Relaxed structures: Pm-3m NbRh3(100) on Fm-3m TiN(100)

5 cells of NbRh3(100) on 9 of TiN(100), with [02-1] along [011]; the film is strained by +4.0% and +4.0% in the plane and −3.8% along its normal. The learned potential PET-MAD placed the film on the substrate, for up to three pairs of terminations. DFT then relaxed up to 6 Å on each side of the interface, with the rest of the substrate held and the rest of the film rigid, and the same atoms of each slab alone.

The interface (54 N, 15 Nb, 45 Rh and 54 Ti atoms), relaxed in r2SCAN+rVV10:
168
Lattice="8.9787 0 0 0 8.9787 0 0 0 35.84" pbc="T T F"
N 0.001 0 6.954
N 2.994 0 6.954
N 5.987 0 6.954
N 0.001 2.993 6.954
N 2.994 2.993 6.954
N 5.987 2.993 6.954
N 0.001 5.985 6.954
N 2.994 5.985 6.954
N 5.987 5.985 6.954
Ti 1.496 1.494 7.137
Ti 4.489 1.494 7.137
Ti 7.482 1.494 7.137
Ti 1.496 4.487 7.137
Ti 4.489 4.487 7.137
Ti 7.482 4.487 7.137
Ti 1.496 7.48 7.137
Ti 4.489 7.48 7.137
Ti 7.482 7.48 7.137
N 1.496 1.495 9.118
N 4.489 1.495 9.118
N 7.482 1.495 9.118
Ti 2.991 2.991 9.138
Ti 5.984 2.991 9.138
Ti 8.976 2.991 9.138
N 1.496 4.488 9.118
N 4.489 4.488 9.118
N 7.482 4.488 9.118
Ti 2.991 5.984 9.138
Ti 5.984 5.984 9.138
Ti 8.976 5.984 9.138
N 1.496 7.481 9.118
N 4.489 7.481 9.118
N 7.482 7.481 9.118
Ti 2.991 8.977 9.138
Ti 5.984 8.977 9.138
Ti 8.976 8.977 9.138
Ti 1.494 1.496 11.218
Ti 4.487 1.496 11.218
Ti 7.48 1.496 11.218
N -0.001 2.992 11.248
N 2.992 2.992 11.248
N 5.985 2.992 11.248
Ti 1.494 4.489 11.218
Ti 4.487 4.489 11.218
Ti 7.48 4.489 11.218
N -0.001 5.984 11.248
N 2.992 5.984 11.248
N 5.985 5.984 11.248
Ti 1.494 7.482 11.218
Ti 4.487 7.482 11.218
Ti 7.48 7.482 11.218
N -0.001 8.977 11.248
N 2.992 8.977 11.248
N 5.985 8.977 11.248
Ti 0.004 0.002 13.35
Ti 2.994 -0.001 13.339
N 1.496 1.499 13.327
N 4.488 1.496 13.328
N 7.484 1.495 13.327
Ti 2.989 2.998 13.349
Ti 5.987 2.986 13.349
Ti 8.977 2.992 13.335
N 1.491 4.489 13.327
N 4.487 4.488 13.328
N 7.48 4.485 13.327
Ti 2.991 5.988 13.339
Ti 5.981 5.985 13.338
Ti 8.971 5.983 13.349
N 1.494 7.482 13.328
N 4.487 7.482 13.321
N 7.481 7.481 13.328
Ti 5.984 8.975 13.338
Ti 1.518 1.543 15.444
Ti 4.499 1.47 15.404
Ti 7.528 1.472 15.443
N 2.991 3.014 15.442
N 5.984 2.97 15.442
Ti 7.457 4.441 15.444
Ti 1.447 4.512 15.445
Ti 4.475 4.513 15.405
N 8.955 5.985 15.442
Ti 1.52 7.493 15.405
Ti 4.487 7.481 15.42
Ti 7.455 7.468 15.405
N 0.02 8.977 15.443
N 3.001 0.013 15.461
N 8.977 2.992 15.498
N 2.977 5.994 15.461
N 5.974 5.971 15.46
N 5.998 8.967 15.461
Ti 5.98 2.878 17.449
Ti 8.863 5.99 17.449
Ti 3.064 0.052 17.522
N 4.514 1.505 17.547
Ti 2.997 3.104 17.451
N 4.461 4.478 17.549
Ti 5.91 5.931 17.521
Ti 2.938 6.058 17.521
N 1.484 7.507 17.55
N 7.49 7.454 17.547
Ti 6.038 8.904 17.521
Ti 0.111 8.973 17.451
N 7.549 1.405 17.613
N 1.584 1.565 17.613
N 7.39 4.419 17.613
N 1.425 4.578 17.613
N 4.487 7.481 17.606
Ti 8.976 2.991 17.75
Rh 5.03 1.255 19.572
Rh 3.937 4.729 19.575
Rh 7.237 6.936 19.574
Rh 1.732 8.03 19.575
Nb 7.815 0.683 19.809
Nb 2.304 1.829 19.809
Nb 6.668 4.155 19.808
Nb 1.162 5.298 19.806
Nb 4.487 7.481 19.81
Rh 8.975 2.992 20.181
Rh 3.499 0.236 21.54
Rh 5.473 5.748 21.539
Rh 2.753 6.494 21.539
Rh 6.219 8.469 21.54
Rh 4.486 2.991 21.602
Rh 8.974 7.482 21.602
Rh 0.87 1.042 21.659
Rh 7.025 2.119 21.657
Rh 1.947 3.866 21.659
Rh 8.102 4.943 21.657
Rh 8.976 2.992 23.419
Nb 8.05 0.26 23.493
Rh 5.333 1.191 23.473
Nb 2.728 2.067 23.493
Nb 6.244 3.917 23.492
Rh 3.641 4.793 23.473
Nb 0.921 5.723 23.492
Rh 7.175 6.635 23.473
Nb 4.486 7.481 23.493
Rh 1.798 8.327 23.473
Rh 3.589 0.299 25.297
Rh 0.893 1.195 25.297
Rh 7.18 2.095 25.297
Rh 4.485 2.991 25.297
Rh 1.793 3.89 25.297
Rh 8.076 4.787 25.297
Rh 5.384 5.686 25.297
Rh 2.689 6.583 25.297
Rh 8.976 7.482 25.297
Rh 6.28 8.379 25.297
Nb 8.08 0.301 27.235
Rh 5.383 1.194 27.166
Nb 2.693 2.097 27.235
Rh 8.974 2.99 27.166
Nb 6.284 3.892 27.235
Rh 3.587 4.785 27.166
Nb 0.897 5.688 27.235
Rh 7.178 6.581 27.166
Nb 4.489 7.484 27.235
Rh 1.791 8.377 27.166
Rh 3.587 0.297 28.881
Rh 0.9 1.193 28.881
Rh 7.179 2.093 28.881
Rh 4.491 2.989 28.881
Rh 1.792 3.888 28.881
Rh 8.082 4.785 28.881
Rh 5.383 5.684 28.881
Rh 2.695 6.58 28.881
Rh 8.975 7.48 28.881
Rh 6.287 8.376 28.881

The strained slab of Pm-3m NbRh3(100) alone (15 Nb and 45 Rh atoms), relaxed in r2SCAN+rVV10:
60
Lattice="8.9787 0 0 0 8.9787 0 0 0 22.4" pbc="T T F"
Rh 5.383 1.192 6.637
Rh 8.975 2.988 6.637
Rh 3.587 4.784 6.637
Rh 7.179 6.58 6.637
Rh 1.792 8.375 6.637
Nb 8.078 0.294 6.814
Nb 2.691 2.089 6.814
Nb 6.282 3.885 6.814
Nb 0.895 5.681 6.814
Nb 4.486 7.477 6.814
Rh 3.588 0.294 8.432
Rh 0.894 1.192 8.432
Rh 7.179 2.09 8.432
Rh 4.486 2.988 8.432
Rh 1.792 3.885 8.432
Rh 8.077 4.783 8.432
Rh 5.384 5.681 8.432
Rh 2.69 6.579 8.432
Rh 8.975 7.477 8.432
Rh 6.281 8.375 8.432
Rh 5.384 1.192 10.342
Rh 8.976 2.987 10.342
Rh 3.588 4.783 10.342
Rh 7.18 6.579 10.342
Rh 1.793 8.375 10.342
Nb 8.077 0.294 10.39
Nb 2.69 2.09 10.39
Nb 6.281 3.886 10.39
Nb 0.894 5.682 10.39
Nb 4.486 7.478 10.39
Rh 3.589 0.295 12.163
Rh 0.893 1.191 12.163
Rh 7.18 2.091 12.163
Rh 4.485 2.987 12.163
Rh 1.793 3.886 12.163
Rh 8.076 4.783 12.163
Rh 5.384 5.682 12.163
Rh 2.689 6.578 12.163
Rh 8.976 7.478 12.163
Rh 6.28 8.374 12.163
Rh 5.383 1.19 14.032
Rh 8.974 2.985 14.032
Rh 3.587 4.781 14.032
Rh 7.178 6.577 14.032
Rh 1.791 8.373 14.032
Nb 8.08 0.297 14.1
Nb 2.693 2.092 14.1
Nb 6.284 3.888 14.1
Nb 0.897 5.684 14.1
Nb 4.489 7.48 14.1
Rh 3.587 0.293 15.746
Rh 0.9 1.189 15.746
Rh 7.179 2.088 15.746
Rh 4.491 2.985 15.746
Rh 1.792 3.884 15.746
Rh 8.082 4.78 15.746
Rh 5.383 5.68 15.746
Rh 2.695 6.576 15.746
Rh 8.975 7.476 15.746
Rh 6.287 8.372 15.746

The interface (54 N, 15 Nb, 45 Rh and 54 Ti atoms), relaxed in r2SCAN+rVV10:
168
Lattice="8.9787 0 0 0 8.9787 0 0 0 35.84" pbc="T T F"
N 0.001 0 6.9
N 2.994 0 6.9
N 5.987 0 6.9
N 0.001 2.993 6.9
N 2.994 2.993 6.9
N 5.987 2.993 6.9
N 0.001 5.985 6.9
N 2.994 5.985 6.9
N 5.987 5.985 6.9
Ti 1.496 1.494 7.082
Ti 4.489 1.494 7.082
Ti 7.482 1.494 7.082
Ti 1.496 4.487 7.082
Ti 4.489 4.487 7.082
Ti 7.482 4.487 7.082
Ti 1.496 7.48 7.082
Ti 4.489 7.48 7.082
Ti 7.482 7.48 7.082
N 1.496 1.495 9.063
N 4.489 1.495 9.063
N 7.482 1.495 9.063
Ti 2.991 2.991 9.083
Ti 5.984 2.991 9.083
Ti 8.976 2.991 9.083
N 1.496 4.488 9.063
N 4.489 4.488 9.063
N 7.482 4.488 9.063
Ti 2.991 5.984 9.083
Ti 5.984 5.984 9.083
Ti 8.976 5.984 9.083
N 1.496 7.481 9.063
N 4.489 7.481 9.063
N 7.482 7.481 9.063
Ti 2.991 8.977 9.083
Ti 5.984 8.977 9.083
Ti 8.976 8.977 9.083
Ti 1.494 1.496 11.163
Ti 4.487 1.496 11.163
Ti 7.48 1.496 11.163
N -0.001 2.992 11.193
N 2.992 2.992 11.193
N 5.985 2.992 11.193
Ti 1.494 4.489 11.163
Ti 4.487 4.489 11.163
Ti 7.48 4.489 11.163
N -0.001 5.984 11.193
N 2.992 5.984 11.193
N 5.985 5.984 11.193
Ti 1.494 7.482 11.163
Ti 4.487 7.482 11.163
Ti 7.48 7.482 11.163
N -0.001 8.977 11.193
N 2.992 8.977 11.193
N 5.985 8.977 11.193
N 7.481 1.496 13.242
Ti 2.995 0.003 13.296
Ti 5.993 0.002 13.288
Ti 8.975 0.007 13.288
N 1.494 1.497 13.266
N 4.489 1.495 13.266
Ti 2.988 2.989 13.296
Ti 5.987 2.984 13.287
Ti 8.969 2.99 13.287
N 1.494 4.494 13.283
N 4.483 4.489 13.284
N 7.48 4.488 13.265
Ti 2.991 5.985 13.291
Ti 5.988 5.982 13.296
Ti 8.973 5.989 13.296
N 1.5 7.482 13.284
N 4.488 7.477 13.284
N 7.481 7.482 13.266
Ti 7.481 1.496 15.34
N 0.009 0.007 15.424
N 3.005 0 15.447
Ti 1.508 1.51 15.37
Ti 4.477 1.481 15.371
N 2.978 2.992 15.446
N 5.974 2.985 15.423
N 8.97 3.003 15.423
Ti 1.484 4.517 15.384
Ti 4.46 4.478 15.385
Ti 7.465 4.5 15.37
N 5.985 5.972 15.447
N 8.976 5.998 15.446
Ti 1.523 7.493 15.385
Ti 4.498 7.454 15.386
Ti 7.495 7.47 15.371
N 5.992 8.967 15.424
N 2.991 5.985 15.474
N 7.482 1.496 17.34
N 1.485 1.502 17.47
N 4.499 1.491 17.472
N 1.465 4.518 17.515
N 4.458 4.46 17.515
N 7.476 4.477 17.468
N 1.524 7.512 17.514
N 4.517 7.452 17.514
N 7.487 7.491 17.474
Ti 3.086 0.005 17.558
Ti 0.029 0.098 17.557
Ti 5.957 2.893 17.559
Ti 2.899 2.99 17.555
Ti 8.88 3.021 17.557
Ti 5.986 5.89 17.559
Ti 2.988 5.986 17.621
Ti 8.97 6.076 17.554
Ti 6.085 8.949 17.558
Rh 3.956 4.216 19.621
Rh 1.203 5.022 19.622
Rh 4.76 6.969 19.619
Rh 2.01 7.773 19.62
Rh 2.98 1.506 19.793
Rh 7.469 5.999 19.793
Rh 5.66 0.596 19.884
Rh 0.298 2.421 19.896
Rh 6.558 3.315 19.891
Rh 8.383 8.677 19.889
Nb 2.982 5.995 21.447
Nb 1.225 0.557 21.546
Nb 4.735 2.454 21.547
Rh 2.163 3.374 21.546
Nb 8.416 4.246 21.547
Rh 5.604 5.177 21.545
Rh 0.362 6.816 21.546
Nb 6.519 7.755 21.546
Rh 3.802 8.616 21.545
Rh 7.467 1.503 21.569
Rh 5.662 0.61 23.422
Rh 2.981 1.505 23.444
Rh 0.3 2.404 23.42
Rh 6.574 3.314 23.421
Rh 3.886 4.203 23.448
Rh 1.188 5.09 23.448
Rh 7.471 5.997 23.444
Rh 4.775 6.899 23.448
Rh 2.077 7.79 23.449
Rh 8.368 8.676 23.422
Nb 1.183 0.612 25.226
Nb 4.774 2.407 25.226
Nb 8.366 4.203 25.226
Nb 2.978 5.999 25.226
Nb 6.57 7.795 25.226
Rh 7.473 1.505 25.277
Rh 2.086 3.3 25.277
Rh 5.678 5.096 25.277
Rh 0.29 6.892 25.277
Rh 3.882 8.688 25.277
Rh 5.674 0.607 27.166
Rh 2.981 1.504 27.166
Rh 0.287 2.403 27.166
Rh 6.572 3.3 27.166
Rh 3.878 4.199 27.166
Rh 1.185 5.096 27.166
Rh 7.47 5.995 27.166
Rh 4.777 6.892 27.166
Rh 2.083 7.79 27.166
Rh 8.368 8.687 27.166
Nb 1.187 0.609 28.83
Nb 4.779 2.405 28.83
Nb 8.37 4.201 28.83
Nb 2.983 5.997 28.83
Nb 6.574 7.792 28.83
Rh 7.472 1.505 28.96
Rh 2.084 3.301 28.96
Rh 5.676 5.097 28.96
Rh 0.289 6.892 28.96
Rh 3.88 8.688 28.96

The strained slab of Pm-3m NbRh3(100) alone (15 Nb and 45 Rh atoms), relaxed in r2SCAN+rVV10:
60
Lattice="8.9787 0 0 0 8.9787 0 0 0 22.4" pbc="T T F"
Rh 5.675 0.61 6.621
Rh 2.982 1.507 6.621
Rh 0.288 2.406 6.621
Rh 6.574 3.303 6.621
Rh 3.88 4.201 6.621
Rh 1.187 5.099 6.621
Rh 7.471 5.997 6.621
Rh 4.778 6.894 6.621
Rh 2.084 7.793 6.621
Rh 8.37 8.69 6.621
Nb 1.186 0.61 8.257
Nb 4.777 2.406 8.257
Nb 8.369 4.202 8.257
Nb 2.981 5.997 8.257
Nb 6.573 7.793 8.257
Rh 7.471 1.507 8.375
Rh 2.084 3.303 8.375
Rh 5.676 5.099 8.375
Rh 0.288 6.894 8.375
Rh 3.88 8.69 8.375
Rh 5.676 0.61 10.243
Rh 2.982 1.506 10.243
Rh 0.289 2.406 10.243
Rh 6.574 3.302 10.243
Rh 3.88 4.201 10.243
Rh 1.187 5.098 10.243
Rh 7.472 5.997 10.243
Rh 4.778 6.894 10.243
Rh 2.084 7.793 10.243
Rh 8.37 8.689 10.243
Nb 1.184 0.612 12.012
Nb 4.775 2.408 12.012
Nb 8.367 4.204 12.012
Nb 2.979 5.999 12.012
Nb 6.571 7.795 12.012
Rh 7.474 1.505 12.063
Rh 2.087 3.301 12.063
Rh 5.678 5.097 12.063
Rh 0.291 6.892 12.063
Rh 3.883 8.688 12.063
Rh 5.675 0.608 13.952
Rh 2.982 1.505 13.952
Rh 0.288 2.404 13.952
Rh 6.573 3.301 13.952
Rh 3.879 4.199 13.952
Rh 1.186 5.096 13.952
Rh 7.471 5.995 13.952
Rh 4.777 6.892 13.952
Rh 2.083 7.791 13.952
Rh 8.369 8.688 13.952
Nb 1.188 0.61 15.616
Nb 4.78 2.406 15.616
Nb 8.371 4.201 15.616
Nb 2.984 5.997 15.616
Nb 6.575 7.793 15.616
Rh 7.473 1.506 15.746
Rh 2.085 3.301 15.746
Rh 5.677 5.097 15.746
Rh 0.29 6.893 15.746
Rh 3.881 8.689 15.746
